Relaxed structures from a DFT study of interstitial H in amorphous In-Ga-Zn oxide (In:Ga:Zn = 1:1:2)

They can include metastable forms and reference structures, such as a clean host or a free molecule. Learned potentials proposed many of the starting structures, and made any amorphous part.

A periodic cell (Ga18HIn18O90Zn36, charge +1), relaxed in r2SCAN:
163
Lattice="12.7268 0 0 0 12.7268 0 0 0 12.7268" pbc="T T T"
O 8.811 2.336 0.005
O 5.302 10.031 0.116
O 2.534 3.25 0.208
In 4.478 2.43 0.478
Zn 10.813 9.879 0.453
O 4.463 0.296 0.569
Ga 10.521 2.366 0.774
Ga 2.099 4.954 0.797
Zn 0.784 0.354 0.891
O 11.368 0.545 0.943
Zn 7.788 0.918 0.898
In 5.631 5.781 0.928
O 3.485 6.168 0.878
O 7.875 4.955 0.981
Ga 9.655 5.516 1.036
O 12.268 8.611 0.993
O 11.066 4.203 1.059
Zn 8.155 10.868 1.15
O 1.345 11.305 1.137
H 1.602 2.525 1.246
Zn 2.747 7.881 1.688
O 0.948 2.003 1.819
O 6.428 1.969 1.782
O 8.81 12.462 2.217
O 10.888 10.653 2.312
O 6.291 11.534 2.313
Zn 7.184 3.667 2.423
O 5.807 7.606 2.362
In 5.501 9.653 2.39
O 1.424 4.683 2.456
O 9.395 6.518 2.528
O 8.202 9.343 2.55
Ga 10.661 12.512 2.512
O 3.849 2.365 2.581
In 5.01 0.521 2.655
O 10.604 2.243 2.745
O 3.429 9.675 2.72
Ga 2.249 11.122 2.683
O 5.666 4.875 2.84
Zn 7.745 7.435 2.824
In 12.384 3.648 2.86
Zn 12.673 8.733 2.899
O 1.619 7.687 3.289
O 2.978 12.64 3.359
Zn 2.116 1.744 3.51
Ga 9.812 9.677 3.453
O 11.994 5.432 3.946
Ga 10.561 6.573 3.913
O 11.023 8.351 3.882
O 0.945 10.386 3.89
O 8.23 3.768 4.022
Zn 1.613 5.824 4.028
In 4.412 3.614 4.128
In 7.495 11.821 4.065
O 11.54 12.665 4.136
Ga 9.453 2.457 4.157
In 5.152 6.631 4.235
O 0.631 2.654 4.51
O 8.375 0.956 4.63
O 3.522 5.427 4.571
O 5.697 0.359 4.681
In 2.504 9.08 4.748
O 7.179 6.929 4.76
O 6.343 10.072 4.751
O 9.039 10.532 4.933
Ga 12.54 11.386 5.019
Zn 3.745 0.055 5.319
O 3.247 2.028 5.34
O 4.353 8.264 5.251
Zn 12.106 1.471 5.405
Zn 7.94 5.142 5.379
O 9.802 5.915 5.42
Zn 6.772 1.849 5.483
Zn 7.574 8.748 5.452
O 5.837 3.513 5.654
O 3.505 10.908 5.694
O 10.408 2.464 5.763
Zn 11.916 5.341 5.938
O 1.179 5.235 5.96
Ga 4.973 9.874 6.003
O 11.753 10.052 6.01
O 0.662 12.641 6.067
Zn 9.297 0.817 6.337
In 1.807 3.27 6.314
O 1.596 8.299 6.419
Zn 2.135 6.526 7.027
O 8.702 8.604 7.002
Ga 12.665 8.775 6.97
In 9.897 10.343 6.965
Zn 9.593 6.753 7.106
O 11.656 7.243 7.066
O 10.383 12.309 7.148
O 7.907 1.869 7.208
Zn 4.917 2.981 7.261
Zn 9.509 3.448 7.421
O 8.272 4.981 7.387
O 0.375 2.191 7.482
O 11.348 4.664 7.652
O 5.533 9.576 7.716
Ga 0.77 0.414 7.797
O 3.887 6.51 7.768
O 3.186 3.625 7.879
O 5.304 1.187 8.031
Zn 5.001 7.867 8.553
O 0.201 9.598 8.596
Ga 7.085 1.086 8.655
Ga 11.773 6.256 8.712
Zn 10.49 0.329 8.841
Ga 3.888 5.051 8.847
O 2.273 12.724 8.835
O 5.63 4.274 8.902
Ga 7.235 5.252 8.909
O 0.953 6.535 8.905
O 6.788 7.041 8.95
O 10.187 2.316 8.951
In 12.049 3.241 9.047
O 7.463 12.039 8.985
O 9.944 6.982 9.127
In 8.369 8.404 9.12
Zn 6.017 10.753 9.114
O 9.813 10.049 9.218
O 12.444 12.638 9.294
In 4.126 0.508 9.542
In 1.632 8.486 9.63
O 3.701 8.393 10.041
Zn 11.559 9.698 10.045
O 7.17 2.012 10.244
O 11.558 5.103 10.243
O 0.898 3.46 10.331
O 7.146 9.604 10.34
Ga 1.254 12.043 10.261
O 8.198 4.685 10.42
Zn 1.409 5.354 10.437
Zn 5.577 3.171 10.507
O 9.768 0.181 10.629
O 3.33 5.399 10.55
O 4.821 11.551 10.586
Zn 9.113 2.119 10.679
Zn 9.745 5.772 10.686
O 1.971 10.479 10.768
In 8.532 11.238 10.753
O 4.019 2.014 10.923
O 12.715 8.325 11.006
Zn 2.096 2.35 11.238
Zn 3.763 9.834 11.441
In 11.615 0.288 11.555
O 1.096 0.587 11.633
Zn 3.793 6.992 11.597
O 11.296 2.4 11.731
O 11.918 10.911 11.67
Zn 6.409 8.714 11.827
Zn 12.174 4.139 11.903
O 5.729 7.03 12.043
Zn 7.627 3.884 12.105
O 5.661 3.932 12.365
O 0.748 5.576 12.365
O 10.248 6.533 12.382
Zn 12.125 7.074 12.405
O 9.103 10.046 12.412
Ga 5.512 11.853 12.363
O 7.312 12.175 12.375
In 0.881 9.74 12.492
O 2.654 8.58 12.629

A periodic cell (Ga18HIn18O90Zn36, charge +1), relaxed in HSE06:
163
Lattice="12.7268 0 0 0 12.7268 0 0 0 12.7268" pbc="T T T"
O 8.811 2.333 0.018
O 5.295 10.044 0.01
O 2.547 3.238 0.216
Zn 10.813 9.863 0.446
In 4.486 2.426 0.495
O 4.5 0.296 0.569
Ga 10.516 2.369 0.79
Ga 2.091 4.935 0.792
Zn 0.765 0.366 0.895
Zn 7.797 0.905 0.902
In 5.622 5.766 0.917
O 3.47 6.155 0.87
O 11.357 0.546 0.956
O 7.877 4.957 0.974
Ga 9.652 5.522 1.04
O 12.292 8.608 0.992
O 11.059 4.205 1.058
O 1.327 11.318 1.137
Zn 8.164 10.842 1.186
H 1.6 2.524 1.25
Zn 2.679 7.849 1.672
O 0.952 2.012 1.822
O 6.433 1.958 1.78
In 5.37 9.628 2.122
O 8.804 12.446 2.215
O 5.806 7.631 2.331
O 10.894 10.634 2.289
Zn 7.183 3.674 2.416
O 1.399 4.694 2.445
O 6.254 11.435 2.394
O 9.383 6.517 2.532
Ga 10.652 12.476 2.507
In 5.037 0.505 2.648
O 3.881 2.37 2.586
O 8.226 9.353 2.61
O 3.387 9.686 2.68
Ga 2.226 11.14 2.682
O 10.603 2.276 2.751
O 5.665 4.892 2.822
Zn 7.745 7.473 2.837
In 12.376 3.655 2.868
Zn 12.678 8.726 2.905
O 1.626 7.69 3.305
O 2.985 12.651 3.33
Zn 2.131 1.764 3.5
Ga 9.844 9.682 3.474
Ga 10.55 6.569 3.914
O 11.036 8.337 3.882
O 0.956 10.391 3.9
O 8.211 3.739 4.03
O 11.974 5.422 3.954
Zn 1.625 5.819 4.025
In 4.425 3.628 4.123
In 7.499 11.769 4.108
O 11.569 12.656 4.1
Ga 9.442 2.438 4.156
In 5.137 6.668 4.193
O 0.627 2.664 4.505
O 3.545 5.447 4.538
O 8.365 0.936 4.615
O 5.687 0.371 4.657
In 2.533 9.1 4.739
O 7.142 6.912 4.758
O 9.179 10.647 4.9
Ga 12.541 11.384 5.021
O 4.424 8.356 5.171
O 6.525 10.224 5.173
Zn 3.754 0.07 5.281
O 3.236 2.054 5.319
Zn 12.102 1.465 5.364
Zn 7.934 5.127 5.379
O 9.775 5.926 5.412
Zn 6.777 1.838 5.47
O 5.832 3.498 5.643
Zn 7.494 8.65 5.561
O 3.488 10.929 5.681
O 10.4 2.436 5.755
Zn 11.94 5.342 5.938
O 1.204 5.22 5.952
O 11.779 10.05 6.023
Ga 4.961 9.939 6.065
O 0.628 12.652 6.075
Zn 9.291 0.79 6.314
In 1.809 3.26 6.313
O 1.613 8.293 6.384
In 9.904 10.343 6.922
Zn 2.133 6.528 7.028
O 8.748 8.594 7.005
Ga 12.689 8.761 6.958
Zn 9.622 6.727 7.112
O 11.687 7.224 7.057
O 7.914 1.851 7.209
O 10.351 12.295 7.172
Zn 4.932 2.998 7.264
Zn 9.489 3.413 7.428
O 8.271 4.968 7.397
O 0.403 2.202 7.501
O 11.355 4.662 7.647
Ga 0.762 0.422 7.798
O 3.888 6.503 7.765
O 5.374 9.596 7.807
O 3.193 3.63 7.864
O 5.317 1.204 8.046
Zn 4.98 7.856 8.579
O 0.215 9.563 8.589
Ga 7.095 1.096 8.668
Ga 11.784 6.245 8.707
O 2.264 0.01 8.839
Ga 3.886 5.047 8.841
Zn 10.496 0.319 8.853
O 5.631 4.29 8.913
Ga 7.238 5.267 8.915
O 0.953 6.529 8.912
O 6.809 7.062 8.943
O 10.204 2.309 8.962
In 12.049 3.243 9.033
O 7.463 12.059 9.031
O 9.969 6.986 9.123
In 8.407 8.409 9.105
Zn 6.036 10.772 9.108
O 9.818 10.049 9.214
O 12.446 12.628 9.288
In 4.109 0.53 9.515
In 1.61 8.469 9.65
Zn 11.569 9.709 10.029
O 3.657 8.363 10.065
O 7.191 2.041 10.242
O 11.558 5.092 10.232
O 0.876 3.439 10.338
O 7.177 9.601 10.313
Ga 1.247 12.056 10.261
O 8.185 4.729 10.436
Zn 1.401 5.326 10.434
Zn 5.573 3.169 10.509
O 3.32 5.389 10.537
O 9.777 0.16 10.645
O 4.806 11.588 10.557
Zn 9.134 2.095 10.699
Zn 9.756 5.784 10.683
O 1.947 10.489 10.767
In 8.545 11.224 10.767
O 4.018 2.004 10.918
O 12.715 8.335 11.016
Zn 2.096 2.349 11.246
Zn 3.729 9.843 11.401
In 11.607 0.282 11.576
O 1.075 0.586 11.634
Zn 3.77 6.977 11.605
Zn 6.43 8.675 11.749
O 11.911 10.912 11.672
O 11.283 2.382 11.75
Zn 12.154 4.132 11.898
Zn 7.631 3.881 12.103
O 5.703 7.038 12.066
Ga 5.516 11.887 12.295
O 5.658 3.92 12.376
O 0.747 5.559 12.362
O 10.259 6.527 12.387
Zn 12.137 7.073 12.411
O 9.087 10.03 12.424
O 7.311 12.157 12.385
In 0.874 9.757 12.495
O 2.639 8.599 12.642

A periodic cell (Ga18In18O90Zn36), relaxed in r2SCAN:
162
Lattice="12.7268 0 0 0 12.7268 0 0 0 12.7268" pbc="T T T"
In 4.481 2.441 0.422
O 4.449 0.309 0.545
Zn 10.709 9.854 0.513
Ga 10.589 2.393 0.722
O 11.178 0.444 0.908
Zn 7.816 0.96 0.875
Ga 2.108 4.956 0.86
In 5.652 5.801 0.934
O 3.516 6.18 0.909
O 7.838 4.996 1.033
O 12.199 8.602 1.04
Zn 0.523 0.274 1.079
Ga 9.638 5.525 1.103
Zn 8.095 10.855 1.228
O 1.207 11.269 1.198
O 10.913 4.174 1.303
O 0.635 2.101 1.571
O 6.403 1.985 1.733
Zn 2.606 7.832 1.667
In 5.303 9.607 2.097
O 5.824 7.627 2.34
O 10.808 10.712 2.323
O 8.667 12.46 2.251
Zn 7.138 3.668 2.439
O 6.164 11.424 2.407
O 3.825 2.416 2.53
O 1.535 4.59 2.539
In 4.985 0.523 2.623
O 9.385 6.594 2.555
Ga 10.528 12.601 2.573
O 10.492 2.023 2.724
O 8.177 9.408 2.715
O 3.325 9.714 2.68
Ga 2.175 11.176 2.711
In 12.376 3.669 2.804
O 5.637 4.897 2.857
Zn 7.747 7.516 2.879
Zn 12.647 8.778 2.923
Zn 1.987 1.906 3.045
O 2.869 0.033 3.288
O 1.583 7.68 3.305
Ga 9.83 9.738 3.538
O 12.022 5.454 3.935
Ga 10.575 6.6 3.924
O 11.025 8.382 3.946
O 0.922 10.396 3.937
O 8.213 3.77 4.016
Ga 9.429 2.45 4.136
In 4.353 3.654 4.118
Zn 1.577 5.823 4.064
In 7.447 11.804 4.117
O 11.555 12.658 4.14
In 5.136 6.668 4.228
O 0.689 2.62 4.425
O 5.639 0.444 4.629
O 8.343 0.964 4.64
O 3.508 5.489 4.601
In 2.518 9.096 4.725
O 7.15 6.934 4.801
O 9.168 10.724 4.953
O 4.458 8.433 5.117
Ga 12.53 11.406 5.07
Zn 3.646 0.154 5.242
Zn 12.12 1.472 5.314
O 6.547 10.325 5.33
Zn 6.781 1.907 5.448
Zn 7.919 5.122 5.396
O 9.806 5.879 5.402
O 3.355 2.118 5.526
O 5.821 3.558 5.628
Zn 7.463 8.694 5.572
O 3.452 10.993 5.607
O 10.436 2.479 5.718
Zn 11.88 5.267 5.926
O 1.158 5.2 5.981
Ga 4.916 10.014 6.071
O 11.753 10.074 6.058
O 0.652 12.683 6.106
Zn 9.327 0.812 6.297
In 1.748 3.238 6.341
O 1.598 8.293 6.378
O 11.657 7.22 7.009
O 8.739 8.599 7.006
Ga 12.666 8.761 6.951
In 9.871 10.389 6.967
Zn 4.721 2.811 7.06
Zn 2.079 6.523 7.064
Zn 9.596 6.746 7.084
O 7.952 1.893 7.179
O 10.408 12.346 7.176
Zn 9.584 3.457 7.429
O 8.307 4.997 7.391
O 0.357 2.233 7.583
O 11.359 4.613 7.668
O 3.906 6.563 7.674
Ga 0.724 0.447 7.845
O 5.209 9.644 7.836
O 5.313 1.156 7.968
O 3.177 3.618 7.951
Ga 7.1 1.065 8.573
Ga 11.788 6.256 8.642
Zn 4.959 7.886 8.605
O 0.164 9.538 8.599
Ga 3.961 5.111 8.734
O 2.253 0.063 8.882
Zn 10.508 0.377 8.854
O 5.676 4.381 8.938
Ga 7.288 5.31 8.914
O 0.977 6.545 8.863
O 6.791 7.094 8.935
O 7.462 12.023 8.948
O 10.218 2.353 9.014
O 9.949 6.953 9.123
In 8.413 8.402 9.13
Zn 6 10.794 9.076
O 9.798 10.054 9.234
In 12.067 3.277 9.255
O 12.436 12.608 9.335
In 4.121 0.567 9.505
In 1.585 8.462 9.663
O 3.639 8.324 10.104
Zn 11.534 9.635 10.054
O 7.227 1.958 10.17
O 11.735 5.211 10.214
O 7.124 9.619 10.29
Ga 1.279 12.133 10.338
O 1.043 3.368 10.406
O 8.256 4.715 10.429
O 3.215 5.375 10.428
Zn 5.815 3.219 10.464
O 4.78 11.606 10.549
O 9.714 0.162 10.606
Zn 1.037 5.428 10.604
Zn 9.103 2.111 10.663
Zn 2.913 3.45 10.707
Zn 9.894 5.716 10.713
O 1.905 10.499 10.79
In 8.496 11.222 10.776
O 4.242 2.087 10.864
O 12.687 8.271 11.037
Zn 3.687 9.84 11.416
In 11.525 0.152 11.579
Zn 3.695 6.936 11.64
Zn 6.39 8.674 11.718
O 11.771 10.788 11.709
O 0.951 0.493 11.787
O 11.501 2.317 11.774
O 5.659 7.04 12.029
Zn 7.69 3.958 12.14
Zn 0.751 2.54 12.215
O 5.698 3.966 12.348
Ga 5.489 11.902 12.286
O 10.217 6.518 12.423
O 7.281 12.205 12.377
O 0.892 5.794 12.5
Zn 12.103 6.996 12.494
In 0.796 9.719 12.509
O 8.966 9.998 12.468
O 8.856 2.37 12.666
O 2.618 3.391 12.716
O 2.612 8.613 12.662
O 5.261 10.053 12.716

A periodic cell (Ga18In18O90Zn36), relaxed in HSE06:
162
Lattice="12.7268 0 0 0 12.7268 0 0 0 12.7268" pbc="T T T"
In 4.479 2.445 0.423
O 4.468 0.324 0.543
Zn 10.726 9.879 0.504
Ga 10.573 2.375 0.754
Ga 2.118 4.959 0.844
O 11.183 0.421 0.919
Zn 7.804 0.952 0.881
In 5.648 5.795 0.932
O 3.519 6.182 0.885
O 7.846 4.995 1.032
O 12.215 8.623 1.035
Zn 0.513 0.279 1.074
Ga 9.643 5.512 1.116
Zn 8.11 10.848 1.215
O 1.216 11.279 1.201
O 10.897 4.147 1.359
O 0.628 2.11 1.585
O 6.402 1.985 1.745
Zn 2.619 7.833 1.656
In 5.296 9.618 2.098
O 5.806 7.643 2.341
O 10.787 10.715 2.32
O 8.65 12.439 2.259
Zn 7.142 3.678 2.439
O 6.143 11.426 2.414
O 3.833 2.429 2.532
O 1.544 4.617 2.525
In 4.989 0.535 2.618
O 9.381 6.583 2.56
Ga 10.508 12.601 2.579
O 10.432 1.967 2.717
O 8.176 9.397 2.687
O 3.333 9.728 2.686
Ga 2.179 11.181 2.711
In 12.408 3.702 2.797
O 5.645 4.913 2.848
Zn 7.739 7.513 2.868
Zn 12.653 8.777 2.921
Zn 1.994 1.913 3.047
O 2.873 0.038 3.274
O 1.597 7.696 3.298
Ga 9.819 9.731 3.521
O 12.023 5.466 3.93
Ga 10.577 6.605 3.917
O 11.022 8.383 3.923
O 0.928 10.408 3.94
O 8.204 3.748 4.033
Ga 9.405 2.418 4.141
In 4.369 3.664 4.109
Zn 1.613 5.84 4.057
In 7.429 11.79 4.109
O 11.537 12.637 4.147
In 5.146 6.689 4.226
O 0.672 2.637 4.414
O 5.623 0.436 4.617
O 8.326 0.931 4.649
O 3.541 5.494 4.578
In 2.518 9.105 4.721
O 7.15 6.952 4.793
O 9.127 10.657 4.957
O 4.44 8.428 5.123
Ga 12.53 11.403 5.074
Zn 3.647 0.145 5.221
Zn 12.113 1.467 5.284
O 6.519 10.323 5.309
Zn 7.947 5.142 5.382
O 9.814 5.901 5.401
Zn 6.773 1.884 5.457
O 3.327 2.121 5.509
O 5.795 3.519 5.621
Zn 7.494 8.726 5.562
O 3.442 10.985 5.611
O 10.42 2.451 5.712
Zn 11.908 5.304 5.922
O 1.183 5.207 5.97
Ga 4.904 10.006 6.072
O 11.758 10.074 6.068
O 0.629 12.689 6.111
Zn 9.31 0.805 6.308
In 1.751 3.25 6.328
O 1.592 8.294 6.356
Zn 4.689 2.778 7.046
O 11.667 7.227 7.014
O 8.742 8.599 7.018
Ga 12.678 8.765 6.958
In 9.878 10.369 6.963
Zn 2.081 6.54 7.073
Zn 9.601 6.744 7.093
O 7.939 1.878 7.19
O 10.355 12.319 7.192
Zn 9.585 3.454 7.431
O 8.311 4.997 7.392
O 0.391 2.245 7.58
O 11.37 4.622 7.65
O 3.904 6.562 7.689
Ga 0.745 0.461 7.842
O 5.209 9.65 7.833
O 3.176 3.629 7.934
O 5.301 1.153 7.998
Ga 7.092 1.065 8.589
Ga 11.792 6.261 8.64
Zn 4.965 7.889 8.596
O 0.182 9.529 8.604
Ga 3.968 5.102 8.729
O 2.256 0.071 8.896
Zn 10.531 0.374 8.854
Ga 7.295 5.314 8.919
O 0.973 6.562 8.87
O 6.806 7.098 8.937
O 10.247 2.353 9.014
O 5.681 4.398 8.957
O 7.445 12.029 8.977
O 9.959 6.961 9.127
In 8.42 8.401 9.129
Zn 5.997 10.785 9.093
In 12.084 3.29 9.212
O 9.798 10.041 9.233
O 12.445 12.616 9.315
In 4.115 0.563 9.526
In 1.582 8.463 9.685
O 3.63 8.323 10.109
Zn 11.542 9.647 10.051
O 7.244 1.977 10.168
O 11.736 5.198 10.19
O 7.138 9.608 10.292
Ga 1.26 12.135 10.335
O 1.024 3.358 10.405
O 8.257 4.728 10.436
O 3.212 5.362 10.418
Zn 5.812 3.214 10.463
O 9.724 0.149 10.604
Zn 1.027 5.418 10.601
O 4.776 11.612 10.561
Zn 9.121 2.098 10.67
Zn 2.896 3.445 10.715
Zn 9.904 5.717 10.713
O 1.899 10.511 10.79
In 8.497 11.221 10.767
O 4.237 2.091 10.861
O 12.695 8.286 11.046
Zn 3.676 9.842 11.422
In 11.512 0.159 11.595
Zn 3.724 6.92 11.617
Zn 6.401 8.68 11.732
O 11.79 10.804 11.7
O 0.927 0.493 11.78
O 11.481 2.307 11.816
O 5.678 7.038 12.045
Zn 7.694 3.956 12.143
Zn 0.728 2.54 12.215
Ga 5.493 11.899 12.292
O 5.699 3.956 12.362
O 10.244 6.48 12.437
O 8.985 10.01 12.448
O 7.281 12.195 12.375
O 0.889 5.784 12.497
Zn 12.117 7.014 12.503
In 0.803 9.739 12.51
O 8.853 2.361 12.676
O 2.618 3.384 12.721
O 2.603 8.637 12.667
O 5.266 10.054 12.723

A periodic cell (Ga18HIn18O90Zn36, charge +1), relaxed in r2SCAN:
163
Lattice="12.7268 0 0 0 12.7268 0 0 0 12.7268" pbc="T T T"
O 8.778 2.376 0.02
O 2.579 3.287 0.121
O 5.24 10.045 0.119
Zn 2.128 0.258 0.518
O 4.232 0.295 0.535
In 4.503 2.504 0.492
Zn 10.808 9.905 0.459
Ga 10.477 2.386 0.809
Ga 2.075 4.929 0.792
Zn 7.799 0.919 0.902
In 5.614 5.799 0.938
O 3.461 6.137 0.923
O 11.038 0.578 0.976
O 7.848 4.967 0.996
Ga 9.623 5.544 1.042
O 12.255 8.618 0.995
O 1.552 11.239 1.046
O 11.03 4.236 1.06
H 1.596 2.376 1.165
Zn 8.097 10.877 1.167
O 1.165 1.607 1.61
O 6.37 1.952 1.726
Zn 2.739 7.866 1.685
O 10.835 10.643 2.326
O 6.194 11.557 2.305
O 8.707 12.439 2.296
Zn 7.157 3.665 2.416
O 1.378 4.576 2.435
O 5.775 7.596 2.382
In 5.483 9.648 2.449
O 9.362 6.527 2.548
Ga 10.587 12.487 2.54
O 3.832 2.368 2.566
O 8.131 9.348 2.563
In 4.967 0.536 2.676
Ga 2.226 11.066 2.702
O 10.576 2.359 2.806
O 5.635 4.857 2.841
Zn 7.707 7.428 2.845
O 3.409 9.609 2.758
In 12.281 3.711 2.895
Zn 12.631 8.698 2.902
O 1.577 7.655 3.278
O 2.98 12.595 3.344
Zn 2.044 1.707 3.409
Ga 9.75 9.681 3.463
Ga 10.521 6.597 3.939
O 10.975 8.37 3.898
O 0.898 10.362 3.867
O 11.996 5.506 3.958
Zn 1.572 5.791 3.997
In 4.375 3.598 4.136
O 8.153 3.745 4.051
In 7.444 11.846 4.08
Ga 9.42 2.475 4.216
O 11.433 12.649 4.172
In 5.121 6.617 4.252
O 0.596 2.636 4.429
O 3.477 5.417 4.552
O 5.671 0.383 4.696
O 8.364 0.959 4.689
In 2.473 9.037 4.748
O 6.288 10.074 4.733
O 7.147 6.939 4.784
O 8.978 10.52 4.955
Ga 12.498 11.379 4.992
Zn 3.684 0.044 5.308
O 3.205 2.011 5.298
O 4.327 8.243 5.291
Zn 12.077 1.476 5.362
Zn 7.899 5.14 5.397
O 9.773 5.898 5.428
Zn 6.761 1.87 5.512
Zn 7.546 8.774 5.468
O 5.802 3.528 5.664
O 3.456 10.894 5.681
O 10.404 2.483 5.796
O 1.151 5.209 5.95
Zn 11.893 5.363 5.96
Ga 4.93 9.878 6.009
O 11.727 10.063 6.018
O 0.667 12.648 5.981
In 1.801 3.255 6.28
Zn 9.309 0.837 6.393
O 1.554 8.278 6.415
Zn 2.108 6.505 7.016
O 8.681 8.62 7.02
Ga 12.631 8.774 6.971
In 9.874 10.362 6.98
Zn 9.552 6.761 7.111
O 11.623 7.239 7.061
O 7.917 1.923 7.232
O 10.354 12.316 7.225
Zn 4.929 3.012 7.293
O 0.375 2.184 7.44
O 8.249 5.004 7.403
Zn 9.475 3.45 7.479
Ga 0.794 0.404 7.713
O 11.316 4.665 7.665
O 5.521 9.618 7.719
O 3.861 6.51 7.76
O 3.172 3.622 7.872
O 5.351 1.224 8.048
Zn 4.978 7.886 8.529
O 0.185 9.596 8.593
Ga 7.126 1.127 8.69
Ga 11.738 6.257 8.721
O 2.334 12.661 8.689
Ga 3.859 5.056 8.847
Zn 10.574 0.274 8.949
O 5.615 4.301 8.908
Ga 7.208 5.304 8.917
O 0.922 6.535 8.888
O 6.766 7.092 8.939
O 10.2 2.287 8.984
In 12.047 3.226 9.022
O 7.486 12.078 9.038
O 9.931 7.001 9.133
In 8.365 8.434 9.146
Zn 6.04 10.778 9.13
O 9.813 10.066 9.247
O 12.512 12.603 9.208
In 4.123 0.51 9.498
In 1.62 8.473 9.612
O 3.691 8.381 10.015
Zn 11.561 9.717 10.061
Ga 1.299 11.994 10.121
O 7.25 2.051 10.272
O 0.894 3.484 10.285
O 11.536 5.104 10.257
O 8.153 4.781 10.436
Zn 1.366 5.385 10.439
O 7.153 9.643 10.369
Zn 5.631 3.173 10.498
O 3.291 5.402 10.546
O 4.793 11.567 10.581
Zn 9.204 2.036 10.749
Zn 9.734 5.8 10.7
O 1.974 10.447 10.73
O 9.93 0.147 10.759
In 8.561 11.289 10.793
O 4.083 2.01 10.897
O 12.7 8.314 10.997
Zn 2.185 2.45 11.114
Zn 3.75 9.8 11.423
O 1.29 0.563 11.482
Zn 3.764 6.983 11.598
O 11.956 10.909 11.714
In 11.818 0.294 11.81
O 11.352 2.388 11.796
Zn 6.377 8.74 11.826
Zn 12.164 4.135 11.907
Zn 7.64 3.91 12.088
O 5.691 7.061 12.062
O 5.671 3.975 12.344
O 0.724 5.575 12.373
O 10.217 6.573 12.397
Zn 12.101 7.08 12.41
O 9.082 10.087 12.45
Ga 5.432 11.858 12.37
O 7.228 12.206 12.394
In 0.892 9.71 12.48
O 2.646 8.511 12.597

A periodic cell (Ga18HIn18O90Zn36, charge +1), relaxed in HSE06:
163
Lattice="12.7268 0 0 0 12.7268 0 0 0 12.7268" pbc="T T T"
O 8.784 2.374 0.029
O 2.586 3.285 0.129
O 5.242 10.047 0.113
Zn 10.814 9.906 0.449
Zn 2.13 0.25 0.518
O 4.247 0.302 0.528
In 4.501 2.503 0.499
Ga 10.476 2.391 0.824
Ga 2.067 4.924 0.791
Zn 7.794 0.917 0.899
In 5.598 5.791 0.931
O 3.452 6.13 0.921
O 11.049 0.588 1
O 7.854 4.969 0.994
Ga 9.625 5.543 1.045
O 12.268 8.628 0.989
O 1.572 11.228 1.047
O 11.026 4.236 1.071
H 1.614 2.368 1.174
Zn 8.105 10.874 1.164
O 1.196 1.597 1.615
O 6.37 1.95 1.727
Zn 2.746 7.869 1.676
O 10.818 10.638 2.316
O 6.187 11.549 2.315
O 8.706 12.432 2.298
Zn 7.158 3.675 2.416
O 1.355 4.579 2.427
O 5.765 7.608 2.382
In 5.478 9.651 2.458
Ga 10.581 12.473 2.54
O 3.856 2.373 2.567
O 9.359 6.52 2.551
O 8.129 9.344 2.561
In 4.979 0.54 2.668
Ga 2.235 11.067 2.704
O 10.572 2.384 2.818
O 5.636 4.867 2.828
Zn 7.701 7.427 2.836
O 3.415 9.612 2.759
In 12.266 3.732 2.912
Zn 12.633 8.695 2.898
O 1.585 7.664 3.273
O 3 12.592 3.329
Zn 2.053 1.719 3.412
Ga 9.743 9.68 3.457
Ga 10.514 6.604 3.939
O 10.97 8.373 3.884
O 0.906 10.371 3.87
O 11.984 5.515 3.964
Zn 1.59 5.793 3.983
In 4.382 3.602 4.131
O 8.139 3.725 4.067
In 7.441 11.837 4.075
Ga 9.41 2.462 4.221
In 5.121 6.63 4.237
O 11.43 12.63 4.167
O 0.581 2.648 4.426
O 3.499 5.42 4.521
O 5.672 0.375 4.681
O 8.359 0.941 4.686
In 2.475 9.039 4.74
O 6.288 10.08 4.743
O 7.134 6.94 4.776
O 8.973 10.512 4.947
Ga 12.499 11.374 4.997
Zn 3.697 0.039 5.282
Zn 12.075 1.468 5.334
O 3.178 2.021 5.27
O 4.326 8.251 5.269
Zn 7.912 5.15 5.392
O 9.766 5.92 5.428
Zn 6.763 1.856 5.513
Zn 7.541 8.77 5.47
O 5.779 3.494 5.658
O 3.452 10.888 5.673
O 10.395 2.459 5.797
O 1.172 5.207 5.939
Zn 11.917 5.389 5.965
Ga 4.923 9.878 6.005
O 11.73 10.063 6.03
O 0.64 12.653 5.989
In 1.803 3.258 6.274
Zn 9.299 0.828 6.392
O 1.545 8.274 6.385
Zn 2.109 6.516 7.016
O 8.681 8.627 7.023
Ga 12.639 8.773 6.973
In 9.874 10.35 6.971
Zn 9.558 6.756 7.12
O 11.632 7.239 7.066
O 7.91 1.906 7.242
O 10.299 12.292 7.247
Zn 4.931 3.013 7.308
O 8.249 4.995 7.408
O 0.409 2.194 7.455
Zn 9.47 3.434 7.487
Ga 0.807 0.413 7.714
O 11.33 4.67 7.66
O 5.507 9.629 7.715
O 3.861 6.518 7.761
O 3.175 3.643 7.851
O 5.349 1.227 8.079
Zn 4.978 7.894 8.527
O 0.2 9.577 8.594
Ga 7.124 1.126 8.706
Ga 11.742 6.256 8.721
O 2.336 12.674 8.706
Ga 3.862 5.064 8.839
O 5.614 4.311 8.916
Ga 7.21 5.308 8.921
O 0.918 6.545 8.896
O 6.777 7.096 8.932
Zn 10.591 0.272 8.952
O 10.224 2.284 8.988
In 12.055 3.235 9.004
O 9.935 7.008 9.13
In 8.37 8.434 9.139
Zn 6.045 10.773 9.135
O 7.477 12.083 9.069
O 9.812 10.053 9.246
O 12.521 12.588 9.186
In 4.119 0.509 9.51
In 1.614 8.472 9.632
O 3.676 8.386 10.015
Zn 11.569 9.727 10.054
Ga 1.289 12.001 10.125
O 11.534 5.102 10.246
O 7.261 2.067 10.273
O 0.877 3.476 10.288
O 8.147 4.8 10.444
Zn 1.36 5.373 10.437
O 7.164 9.629 10.365
Zn 5.624 3.17 10.499
O 3.283 5.412 10.528
O 4.793 11.577 10.582
Zn 9.737 5.81 10.696
O 1.963 10.456 10.732
O 9.937 0.132 10.764
Zn 9.218 2.02 10.759
In 8.565 11.28 10.79
O 4.071 2.009 10.89
O 12.704 8.327 11.005
Zn 2.171 2.448 11.128
Zn 3.737 9.805 11.425
O 1.267 0.558 11.488
Zn 3.768 6.983 11.591
O 11.965 10.919 11.716
In 11.805 0.293 11.835
O 11.348 2.377 11.818
Zn 6.382 8.741 11.833
Zn 12.15 4.132 11.898
Zn 7.64 3.911 12.09
O 5.687 7.063 12.079
O 5.667 3.963 12.355
O 0.72 5.566 12.373
O 10.227 6.561 12.401
Zn 12.11 7.083 12.412
O 9.085 10.091 12.441
Ga 5.437 11.856 12.367
O 7.229 12.199 12.396
In 0.893 9.719 12.479
O 2.635 8.515 12.591
